Relaxed structures: R3m Sb2TeSe2(0001) on I-42d CuInSe2(101)

8 cells of Sb2TeSe2(0001) on 3 of CuInSe2(101), with [10-10] along [11-1]; the film is strained by −0.3% and −3.6% in the plane and +2.5% along its normal. The learned potential PET-MAD placed the film on the substrate, for up to three pairs of terminations. DFT then relaxed up to 6 Å on each side of the interface, with the rest of the substrate held and the rest of the film rigid, and the same atoms of each slab alone.

The interface (30 Cu, 30 In, 48 Sb, 108 Se and 24 Te atoms), relaxed in r2SCAN+rVV10:
240
Lattice="-2.893 6.4874 0 -14.4651 -6.4874 0 0 0 69.12" pbc="T T F"
Se -13.08 -0.687 7.077
Se -7.294 -0.687 7.077
Se -4.401 5.8 7.077
Se -15.65 -3.128 8.245
Se -9.864 -3.128 8.245
Se -6.971 3.359 8.245
In -14.028 1.174 8.453
In -8.242 1.174 8.453
In -2.456 1.174 8.453
In -11.549 -1.331 9.019
In -5.763 -1.331 9.019
In -2.87 5.156 9.019
Se -13.145 -5.708 9.98
Se -10.252 0.78 9.98
Se -4.466 0.78 9.98
Cu -14.609 -3.773 10.302
Cu -8.823 -3.773 10.302
Cu -5.93 2.715 10.302
Se -13.173 -1.92 11.014
Se -7.387 -1.92 11.014
Se -4.494 4.567 11.014
Cu -14.447 0.029 11.643
Cu -8.661 0.029 11.643
Cu -2.875 0.029 11.643
Se -13.031 1.921 12.171
Se -7.245 1.921 12.171
Se -1.458 1.921 12.171
In -11.572 -2.544 12.966
In -5.786 -2.544 12.966
In -2.893 3.944 12.966
Se -15.737 -0.599 13.613
Se -9.951 -0.599 13.613
Se -4.165 -0.599 13.613
In -14.465 -5.142 14.26
In -11.572 1.345 14.26
In -5.786 1.345 14.26
Se -13.019 -3.12 15.064
Se -7.233 -3.12 15.064
Se -4.34 3.368 15.064
Cu -14.465 -1.253 15.555
Cu -8.679 -1.253 15.555
Cu -2.893 -1.253 15.555
Se -13.193 0.691 16.202
Se -7.407 0.691 16.202
Se -1.621 0.691 16.202
Cu -11.572 -3.852 16.85
Cu -8.679 2.635 16.85
Cu -2.893 2.635 16.85
Se -15.912 -1.986 17.341
Se -10.126 -1.986 17.341
Se -7.233 4.502 17.341
In -14.465 -6.451 18.144
In -11.572 0.037 18.144
In -5.786 0.037 18.144
Se -12.844 -4.506 18.792
Se -9.951 1.981 18.792
Se -4.165 1.981 18.792
In -14.465 -2.562 19.439
In -8.679 -2.562 19.439
In -5.786 3.926 19.439
Se -13.019 -0.54 20.243
Se -7.233 -0.54 20.243
Se -1.447 -0.54 20.243
Cu -11.572 -5.16 20.734
Cu -8.679 1.327 20.734
Cu -2.893 1.327 20.734
Se -10.3 -3.216 21.381
Se -7.407 3.271 21.381
Se -1.621 3.271 21.381
Cu -11.572 -1.272 22.029
Cu -5.786 -1.272 22.029
Cu -2.893 5.216 22.029
Se -15.912 0.595 22.52
Se -10.126 0.595 22.52
Se -4.34 0.595 22.52
In -14.465 -3.87 23.323
In -8.679 -3.87 23.323
In -5.786 2.617 23.323
Se -12.844 -1.926 23.971
Se -7.058 -1.926 23.971
Se -4.165 4.561 23.971
In -14.465 0.018 24.618
In -8.679 0.018 24.618
In -2.893 0.018 24.618
Se -10.126 -4.447 25.422
Se -7.233 2.041 25.422
Se -1.447 2.041 25.422
Cu -11.572 -2.58 25.913
Cu -5.786 -2.58 25.913
Cu -2.893 3.907 25.913
Se -16.086 -0.636 26.56
Se -10.3 -0.636 26.56
Se -4.514 -0.636 26.56
Cu -14.439 -5.168 27.18
Cu -11.531 1.337 27.181
Cu -5.811 1.284 27.212
Se -4.374 3.164 27.648
Se -13.022 -3.299 27.688
Se -10.099 3.193 27.72
In -14.478 -1.298 28.502
In -8.695 -1.312 28.518
In -5.834 5.131 28.522
Se -1.353 0.653 29.038
Se -12.902 0.698 29.057
Se -7.119 0.678 29.14
In -11.626 -3.869 29.829
In -2.99 2.583 29.773
In -8.765 2.594 29.909
Cu -14.187 -6.085 30.64
Se -16.012 -1.839 30.57
Se -10.186 -1.807 30.627
Cu -11.261 0.303 30.644
Se -4.347 -1.86 30.69
Cu -5.415 0.276 30.663
Cu -14.499 -3.295 31.454
Se -12.834 -4.741 31.917
Se -4.197 1.83 31.869
Se -10.194 1.921 31.905
Cu -5.632 3.627 32.058
Cu -8.694 -2.718 32.216
Te -8.841 -1.295 34.434
Te -1.574 2.035 34.549
Te -4.935 4.485 34.502
Te -12.167 1.184 34.608
Te -8.421 2.849 34.647
Te -12.472 -2.774 34.681
Te -15.729 -0.435 34.654
Te -5.299 0.352 34.672
Sb -7.907 -3.347 36.311
Sb -3.915 2.328 36.288
Sb -11.516 -4.979 36.44
Sb -14.793 -2.548 36.438
Sb -11.142 -0.925 36.418
Sb -0.676 -0.082 36.429
Sb -4.286 -1.745 36.455
Sb -7.538 0.696 36.491
Se -6.241 2.537 38.224
Se -13.848 -4.732 38.281
Se -10.214 -3.06 38.297
Se -6.585 -1.451 38.288
Se -13.413 -0.644 38.251
Se -2.977 0.229 38.321
Se -2.633 4.251 38.314
Se -9.858 1.031 38.378
Sb -12.525 -2.749 40.164
Sb -8.909 -1.127 40.164
Sb -15.78 -0.316 40.164
Sb -5.293 0.495 40.164
Sb -12.163 1.306 40.164
Sb -1.676 2.117 40.164
Sb -8.547 2.928 40.164
Sb -4.931 4.549 40.164
Se -11.56 -4.909 41.711
Se -7.944 -3.287 41.711
Se -14.815 -2.476 41.711
Se -4.328 -1.665 41.711
Se -11.199 -0.854 41.711
Se -0.711 -0.044 41.711
Se -7.582 0.767 41.711
Se -3.966 2.389 41.711
Te -13.821 -4.695 44.787
Te -10.205 -3.073 44.787
Te -6.589 -1.452 44.787
Te -13.46 -0.641 44.787
Te -2.972 0.17 44.787
Te -9.843 0.981 44.787
Te -6.227 2.603 44.787
Te -2.611 4.225 44.787
Sb -12.506 -2.784 46.594
Sb -8.889 -1.162 46.594
Sb -15.76 -0.351 46.594
Sb -5.273 0.46 46.594
Sb -12.144 1.271 46.594
Sb -1.657 2.082 46.594
Sb -8.528 2.893 46.594
Sb -4.912 4.515 46.594
Se -11.546 -4.935 48.486
Se -7.93 -3.313 48.486
Se -14.801 -2.502 48.486
Se -4.314 -1.691 48.486
Se -11.185 -0.88 48.486
Se -0.698 -0.07 48.486
Se -7.568 0.741 48.486
Se -3.952 2.363 48.486
Sb -13.851 -4.641 50.334
Sb -10.235 -3.019 50.334
Sb -6.619 -1.397 50.334
Sb -13.489 -0.586 50.334
Sb -3.002 0.225 50.334
Sb -9.873 1.035 50.334
Sb -6.257 2.657 50.334
Sb -2.641 4.279 50.334
Se -12.525 -2.747 51.88
Se -8.908 -1.125 51.88
Se -15.779 -0.314 51.88
Se -5.292 0.497 51.88
Se -12.163 1.308 51.88
Se -1.676 2.119 51.88
Se -8.547 2.93 51.88
Se -4.93 4.552 51.88
Te -11.531 -4.966 54.956
Te -7.915 -3.344 54.956
Te -14.786 -2.533 54.956
Te -4.298 -1.722 54.956
Te -11.169 -0.911 54.956
Te -0.682 -0.1 54.956
Te -7.553 0.711 54.956
Te -3.937 2.333 54.956
Sb -13.832 -4.676 56.763
Sb -10.215 -3.054 56.763
Sb -6.599 -1.432 56.763
Sb -13.47 -0.621 56.763
Sb -2.983 0.19 56.763
Sb -9.854 1.001 56.763
Sb -6.237 2.623 56.763
Sb -2.621 4.244 56.763
Se -12.527 -2.755 58.653
Se -8.911 -1.133 58.653
Se -15.782 -0.322 58.653
Se -5.295 0.489 58.653
Se -12.166 1.3 58.653
Se -1.678 2.111 58.653
Se -8.549 2.922 58.653
Se -4.933 4.544 58.653
Sb -11.584 -4.874 60.52
Sb -7.968 -3.252 60.52
Sb -14.838 -2.441 60.52
Sb -4.351 -1.63 60.52
Sb -11.222 -0.819 60.52
Sb -0.735 -0.009 60.52
Sb -7.606 0.802 60.52
Sb -3.99 2.424 60.52
Se -13.877 -4.6 62.059
Se -10.261 -2.978 62.059
Se -6.644 -1.356 62.059
Se -13.515 -0.545 62.059
Se -3.028 0.266 62.059
Se -9.899 1.077 62.059
Se -6.283 2.699 62.059
Se -2.666 4.32 62.059

The strained slab of R3m Sb2TeSe2(0001) alone (48 Sb, 48 Se and 24 Te atoms), relaxed in r2SCAN+rVV10:
120
Lattice="-2.893 6.4874 0 -14.4651 -6.4874 0 0 0 40.96" pbc="T T F"
Te -12.487 -2.839 6.764
Te -8.871 -1.217 6.764
Te -15.742 -0.406 6.764
Te -5.255 0.404 6.764
Te -12.126 1.215 6.764
Te -1.638 2.026 6.764
Te -8.509 2.837 6.764
Te -4.893 4.459 6.764
Sb -11.534 -4.981 8.562
Sb -7.918 -3.36 8.562
Sb -14.789 -2.549 8.562
Sb -4.302 -1.738 8.562
Sb -11.173 -0.927 8.562
Sb -0.685 -0.116 8.562
Sb -7.556 0.695 8.562
Sb -3.94 2.317 8.562
Se -13.841 -4.683 10.437
Se -10.225 -3.061 10.437
Se -6.609 -1.439 10.437
Se -13.48 -0.628 10.437
Se -2.992 0.182 10.437
Se -9.863 0.993 10.437
Se -6.247 2.615 10.437
Se -2.631 4.237 10.437
Sb -12.543 -2.745 12.305
Sb -8.926 -1.123 12.305
Sb -15.797 -0.312 12.305
Sb -5.31 0.499 12.305
Sb -12.181 1.31 12.305
Sb -1.694 2.121 12.305
Sb -8.565 2.932 12.305
Sb -4.949 4.553 12.305
Se -11.578 -4.905 13.851
Se -7.962 -3.283 13.851
Se -14.833 -2.472 13.851
Se -4.345 -1.661 13.851
Se -11.216 -0.85 13.851
Se -0.729 -0.039 13.851
Se -7.6 0.772 13.851
Se -3.984 2.393 13.851
Te -13.839 -4.691 16.927
Te -10.223 -3.069 16.927
Te -6.606 -1.447 16.927
Te -13.477 -0.637 16.927
Te -2.99 0.174 16.927
Te -9.861 0.985 16.927
Te -6.245 2.607 16.927
Te -2.628 4.229 16.927
Sb -12.523 -2.78 18.734
Sb -8.907 -1.158 18.734
Sb -15.778 -0.347 18.734
Sb -5.291 0.464 18.734
Sb -12.162 1.275 18.734
Sb -1.674 2.086 18.734
Sb -8.545 2.897 18.734
Sb -4.929 4.519 18.734
Se -11.564 -4.931 20.626
Se -7.948 -3.309 20.626
Se -14.819 -2.498 20.626
Se -4.331 -1.687 20.626
Se -11.202 -0.876 20.626
Se -0.715 -0.066 20.626
Se -7.586 0.746 20.626
Se -3.97 2.367 20.626
Sb -13.869 -4.637 22.474
Sb -10.252 -3.015 22.474
Sb -6.636 -1.393 22.474
Sb -13.507 -0.582 22.474
Sb -3.02 0.229 22.474
Sb -9.891 1.04 22.474
Sb -6.274 2.661 22.474
Sb -2.658 4.283 22.474
Se -12.542 -2.742 24.02
Se -8.926 -1.121 24.02
Se -15.797 -0.31 24.02
Se -5.31 0.501 24.02
Se -12.181 1.312 24.02
Se -1.693 2.123 24.02
Se -8.564 2.934 24.02
Se -4.948 4.556 24.02
Te -11.549 -4.962 27.096
Te -7.932 -3.34 27.096
Te -14.803 -2.529 27.096
Te -4.316 -1.718 27.096
Te -11.187 -0.907 27.096
Te -0.7 -0.096 27.096
Te -7.571 0.715 27.096
Te -3.954 2.337 27.096
Sb -13.849 -4.672 28.903
Sb -10.233 -3.05 28.903
Sb -6.617 -1.428 28.903
Sb -13.488 -0.617 28.903
Sb -3 0.194 28.903
Sb -9.871 1.005 28.903
Sb -6.255 2.627 28.903
Sb -2.639 4.248 28.903
Se -12.545 -2.751 30.793
Se -8.929 -1.129 30.793
Se -15.8 -0.318 30.793
Se -5.312 0.493 30.793
Se -12.183 1.304 30.793
Se -1.696 2.115 30.793
Se -8.567 2.926 30.793
Se -4.951 4.548 30.793
Sb -11.601 -4.87 32.661
Sb -7.985 -3.248 32.661
Sb -14.856 -2.437 32.661
Sb -4.369 -1.626 32.661
Sb -11.24 -0.815 32.661
Sb -0.753 -0.004 32.661
Sb -7.624 0.806 32.661
Sb -4.007 2.428 32.661
Se -13.895 -4.596 34.199
Se -10.278 -2.974 34.199
Se -6.662 -1.352 34.199
Se -13.533 -0.541 34.199
Se -3.046 0.27 34.199
Se -9.917 1.081 34.199
Se -6.3 2.703 34.199
Se -2.684 4.324 34.199

The interface (30 Cu, 30 In, 48 Sb, 108 Se and 24 Te atoms), relaxed in r2SCAN+rVV10:
240
Lattice="-2.893 6.4874 0 -14.4651 -6.4874 0 0 0 69.12" pbc="T T F"
Se -12.857 -4.429 6.905
Se -9.964 2.059 6.905
Se -4.178 2.059 6.905
Cu -14.464 -5.808 7.679
Cu -11.571 0.68 7.679
Cu -5.785 0.68 7.679
Cu -14.17 -3.112 8.274
Cu -8.384 -3.112 8.274
Cu -5.491 3.376 8.274
Se -13.161 -0.758 8.453
Se -7.375 -0.758 8.453
Se -4.482 5.729 8.453
In -11.69 -5.101 9.097
In -8.797 1.387 9.097
In -3.011 1.387 9.097
Se -15.82 -3.203 9.912
Se -10.034 -3.203 9.912
Se -7.141 3.284 9.912
In -11.594 -1.179 10.501
In -5.808 -1.179 10.501
In -2.915 5.309 10.501
Se -13.01 -5.686 11.303
Se -10.117 0.802 11.303
Se -4.331 0.802 11.303
Cu -14.465 -3.834 11.795
Cu -8.679 -3.834 11.795
Cu -5.786 2.654 11.795
Se -13.193 -1.889 12.442
Se -7.407 -1.889 12.442
Se -4.514 4.598 12.442
Cu -14.465 0.055 13.09
Cu -8.679 0.055 13.09
Cu -2.893 0.055 13.09
Se -13.019 1.922 13.581
Se -7.233 1.922 13.581
Se -1.447 1.921 13.581
In -11.572 -2.544 14.385
In -5.786 -2.544 14.385
In -2.893 3.944 14.385
Se -15.737 -0.599 15.032
Se -9.951 -0.599 15.032
Se -4.165 -0.599 15.032
In -14.465 -5.142 15.679
In -11.572 1.345 15.679
In -5.786 1.345 15.679
Se -13.019 -3.12 16.483
Se -7.233 -3.12 16.483
Se -4.34 3.368 16.483
Cu -14.465 -1.253 16.974
Cu -8.679 -1.253 16.974
Cu -2.893 -1.253 16.974
Se -13.193 0.691 17.621
Se -7.407 0.691 17.621
Se -1.621 0.691 17.621
Cu -11.572 -3.852 18.269
Cu -8.679 2.635 18.269
Cu -2.893 2.635 18.269
Se -15.912 -1.986 18.76
Se -10.126 -1.986 18.76
Se -7.233 4.502 18.76
In -14.465 -6.451 19.563
In -11.572 0.037 19.563
In -5.786 0.037 19.563
Se -12.844 -4.506 20.211
Se -9.951 1.981 20.211
Se -4.165 1.981 20.211
In -14.465 -2.562 20.858
In -8.679 -2.562 20.858
In -5.786 3.926 20.858
Se -13.019 -0.54 21.662
Se -7.233 -0.54 21.662
Se -1.447 -0.54 21.662
Cu -11.572 -5.16 22.153
Cu -8.679 1.327 22.153
Cu -2.893 1.327 22.153
Se -10.3 -3.216 22.8
Se -7.407 3.271 22.8
Se -1.621 3.271 22.8
Cu -11.572 -1.272 23.448
Cu -5.786 -1.272 23.448
Cu -2.893 5.216 23.448
Se -15.912 0.595 23.939
Se -10.126 0.595 23.939
Se -4.34 0.595 23.939
In -14.465 -3.87 24.742
In -8.679 -3.87 24.742
In -5.786 2.617 24.742
Se -12.844 -1.926 25.39
Se -7.058 -1.926 25.39
Se -4.165 4.561 25.39
In -14.465 0.018 26.037
In -8.679 0.018 26.037
In -2.893 0.018 26.037
Se -10.133 -4.451 26.849
Se -7.241 2.031 26.845
Se -1.455 2.035 26.842
Cu -11.584 -2.575 27.362
Cu -5.805 -2.589 27.36
Cu -2.905 3.909 27.357
Se -16.081 -0.632 27.971
Se -10.288 -0.629 27.978
Se -4.504 -0.643 27.965
Cu -14.599 -5.275 28.699
Cu -11.709 1.208 28.712
Cu -5.929 1.184 28.699
Se -13.165 -3.322 29.029
Se -4.478 3.129 29.012
Se -10.254 3.151 29.047
In -2.85 -1.215 29.932
In -14.468 -1.203 29.973
In -8.645 -1.195 29.959
In -11.192 -3.73 30.591
In -2.49 2.708 30.553
In -8.277 2.762 30.619
Se -12.779 0.585 30.764
Se -6.963 0.594 30.774
Se -1.163 0.556 30.756
Se -16.015 -1.887 31.896
Se -10.191 -1.839 31.892
Se -4.401 -1.794 31.876
Te -12.006 -2.8 34.794
Te -8.307 -1.144 34.803
Te -15.196 -0.303 34.821
Te -4.743 0.484 34.783
Te -11.609 1.282 34.768
Te -1.118 2.078 34.781
Te -8.009 2.847 34.82
Te -4.374 4.52 34.751
Sb -10.65 -0.863 36.547
Sb -11.011 -4.915 36.623
Sb -7.402 -3.318 36.605
Sb -14.281 -2.492 36.601
Sb -3.775 -1.677 36.557
Sb -0.178 -0.056 36.578
Sb -7.033 0.737 36.636
Sb -3.424 2.379 36.58
Se -2.478 0.24 38.447
Se -9.345 1.038 38.45
Se -13.317 -4.631 38.453
Se -9.702 -2.988 38.496
Se -6.077 -1.395 38.473
Se -12.955 -0.573 38.459
Se -5.716 2.684 38.478
Se -2.113 4.296 38.484
Sb -12.018 -2.688 40.336
Sb -8.402 -1.066 40.336
Sb -15.273 -0.255 40.336
Sb -4.786 0.556 40.336
Sb -11.657 1.367 40.336
Sb -1.169 2.178 40.336
Sb -8.04 2.988 40.336
Sb -4.424 4.61 40.336
Se -11.053 -4.848 41.882
Se -7.437 -3.226 41.882
Se -14.308 -2.415 41.882
Se -3.821 -1.605 41.882
Se -10.692 -0.794 41.882
Se -0.205 0.017 41.882
Se -7.075 0.828 41.882
Se -3.459 2.45 41.882
Te -13.314 -4.635 44.958
Te -9.698 -3.013 44.958
Te -6.082 -1.391 44.958
Te -12.953 -0.58 44.958
Te -2.466 0.231 44.958
Te -9.336 1.042 44.958
Te -5.72 2.664 44.958
Te -2.104 4.286 44.958
Sb -11.999 -2.723 46.765
Sb -8.383 -1.101 46.765
Sb -15.253 -0.29 46.765
Sb -4.766 0.521 46.765
Sb -11.637 1.332 46.765
Sb -1.15 2.143 46.765
Sb -8.021 2.954 46.765
Sb -4.405 4.576 46.765
Se -11.04 -4.874 48.657
Se -7.423 -3.252 48.657
Se -14.294 -2.441 48.657
Se -3.807 -1.631 48.657
Se -10.678 -0.82 48.657
Se -0.191 -0.009 48.657
Se -7.062 0.802 48.657
Se -3.445 2.424 48.657
Sb -13.344 -4.58 50.505
Sb -9.728 -2.958 50.505
Sb -6.112 -1.337 50.505
Sb -12.983 -0.526 50.505
Sb -2.495 0.285 50.505
Sb -9.366 1.096 50.505
Sb -5.75 2.718 50.505
Sb -2.134 4.34 50.505
Se -12.018 -2.686 52.051
Se -8.401 -1.064 52.051
Se -15.272 -0.253 52.051
Se -4.785 0.558 52.051
Se -11.656 1.369 52.051
Se -1.169 2.18 52.051
Se -8.04 2.991 52.051
Se -4.424 4.613 52.051
Te -11.024 -4.905 55.127
Te -7.408 -3.283 55.127
Te -14.279 -2.472 55.127
Te -3.792 -1.661 55.127
Te -10.662 -0.85 55.127
Te -0.175 -0.039 55.127
Te -7.046 0.772 55.127
Te -3.43 2.394 55.127
Sb -13.325 -4.615 56.934
Sb -9.709 -2.993 56.934
Sb -6.092 -1.371 56.934
Sb -12.963 -0.56 56.934
Sb -2.476 0.25 56.934
Sb -9.347 1.062 56.934
Sb -5.731 2.683 56.934
Sb -2.114 4.305 56.934
Se -12.02 -2.694 58.824
Se -8.404 -1.072 58.824
Se -15.275 -0.261 58.824
Se -4.788 0.55 58.824
Se -11.659 1.361 58.824
Se -1.172 2.172 58.824
Se -8.043 2.983 58.824
Se -4.426 4.604 58.824
Sb -11.077 -4.813 60.692
Sb -7.461 -3.192 60.692
Sb -14.332 -2.38 60.692
Sb -3.844 -1.57 60.692
Sb -10.715 -0.759 60.692
Sb -0.228 0.052 60.692
Sb -7.099 0.863 60.692
Sb -3.483 2.485 60.692
Se -13.37 -4.539 62.23
Se -9.754 -2.917 62.23
Se -6.138 -1.295 62.23
Se -13.008 -0.484 62.23
Se -2.521 0.327 62.23
Se -9.392 1.138 62.23
Se -5.776 2.759 62.23
Se -2.16 4.381 62.23
